Relaxed crystal structures

LaNiSn2 (Cmcm), relaxed in r2SCAN:
{"group": "Cmcm", "cell": {"a": 4.53, "b": 18.288, "c": 4.548}, "sites": [["La", "4c", 0, 0.1097, 0.25], ["Ni", "4c", 0, 0.3173, 0.25], ["Sn", "4c", 0, 0.453, 0.25], ["Sn", "4c", 0, 0.7496, 0.25]]}

La3Co2Sn7 (Cmmm), relaxed in r2SCAN:
{"group": "Cmmm", "cell": {"a": 4.62, "b": 27.692, "c": 4.639}, "sites": [["La", "2a", 0, 0, 0], ["La", "4j", 0, 0.3153, 0.5], ["Co", "4i", 0, 0.1272, 0], ["Sn", "2c", 0.5, 0, 0.5], ["Sn", "4j", 0, 0.0907, 0.5], ["Sn", "4i", 0, 0.4094, 0], ["Sn", "4i", 0, 0.2174, 0]]}

LaRuSn (P4/nmm), relaxed in r2SCAN:
{"group": "P4/nmm", "origin": 2, "cell": {"a": 4.609, "c": 7.153}, "sites": [["La", "2c", 0.25, 0.25, 0.7078], ["Ru", "2a", 0.75, 0.25, 0], ["Sn", "2c", 0.25, 0.25, 0.1993]]}

LaRuSn (C2/m), relaxed in r2SCAN:
{"group": "C2/m", "cell": {"a": 11.87, "b": 4.863, "c": 5.178, "beta": 104.24}, "sites": [["La", "4i", 0.1302, 0, 0.8287], ["Ru", "4i", 0.1884, 0, 0.3503], ["Sn", "4i", 0.4087, 0, 0.6749]]}

La2CoSn4 (P-1), relaxed in r2SCAN:
{"group": "P-1", "cell": {"a": 6.406, "b": 6.311, "c": 9.481, "alpha": 99.66, "beta": 80.18, "gamma": 90.73}, "sites": [["La", "2i", 0.1809, 0.0689, 0.2842], ["La", "2i", 0.6781, 0.5721, 0.2847], ["Co", "2i", 0.7149, 0.036, 0.1378], ["Sn", "2i", 0.6535, 0.1062, 0.4127], ["Sn", "2i", 0.1476, 0.5922, 0.3911], ["Sn", "2i", -0.0029, 0.7399, -0.0015], ["Sn", "2i", 0.5013, 0.26, -0.0005]]}

La2CoSn4 (P-1), no spin, relaxed in r2SCAN:
{"group": "P-1", "cell": {"a": 6.471, "b": 6.323, "c": 9.217, "alpha": 99.82, "beta": 79.72, "gamma": 90.61}, "sites": [["La", "2i", 0.1787, 0.0703, 0.2878], ["La", "2i", 0.6784, 0.5744, 0.2882], ["Co", "2i", 0.7163, 0.0302, 0.1283], ["Sn", "2i", 0.6533, 0.1064, 0.4073], ["Sn", "2i", 0.1505, 0.5914, 0.3841], ["Sn", "2i", -0.0021, 0.7428, -0.003], ["Sn", "2i", 0.5038, 0.257, -0.0011]]}

LaCoSn (P4/nmm), relaxed in r2SCAN:
{"group": "P4/nmm", "origin": 2, "cell": {"a": 4.626, "c": 6.978}, "sites": [["La", "2c", 0.25, 0.25, 0.708], ["Co", "2a", 0.75, 0.25, 0], ["Sn", "2c", 0.25, 0.25, 0.2001]]}

LaRuSn (Pnma), relaxed in r2SCAN:
{"group": "Pnma", "cell": {"a": 5.147, "b": 4.861, "c": 11.508}, "sites": [["La", "4c", 0.4045, 0.25, 0.8786], ["Ru", "4c", 0.8983, 0.25, 0.9396], ["Sn", "4c", 0.1003, 0.25, 0.1615]]}

La2RuSn2 (C2/m), relaxed in r2SCAN:
{"group": "C2/m", "cell": {"a": 11.785, "b": 4.695, "c": 11.539, "beta": 120.53}, "sites": [["La", "4i", 1.0086, 0, 0.334], ["La", "4i", 0.1856, 0, 0.1024], ["Ru", "4i", 0.2764, 0, 0.6165], ["Sn", "4i", 0.3417, 0, 0.4262], ["Sn", "4i", 0.4979, 0, 0.1329]]}

LaOsSn (C2/m), relaxed in r2SCAN:
{"group": "C2/m", "cell": {"a": 12.111, "b": 4.672, "c": 5.358, "beta": 102.62}, "sites": [["La", "4i", 0.1293, 0, 0.8262], ["Os", "4i", 0.1998, 0, 0.3874], ["Sn", "4i", 0.4161, 0, 0.6915]]}

LaNiSn (C2/m), relaxed in r2SCAN:
{"group": "C2/m", "cell": {"a": 11.869, "b": 4.364, "c": 5.432, "beta": 94.31}, "sites": [["La", "4i", 0.1183, 0, 0.8121], ["Ni", "4i", 0.2158, 0, 0.3769], ["Sn", "4i", 0.396, 0, 0.6902]]}

LaFeSn (C2/m), no spin, relaxed in r2SCAN:
{"group": "C2/m", "cell": {"a": 12.295, "b": 4.215, "c": 5.507, "beta": 93.09}, "sites": [["La", "4i", 0.1158, 0, 0.807], ["Fe", "4i", 0.219, 0, 0.4343], ["Sn", "4i", 0.4003, 0, 0.6931]]}
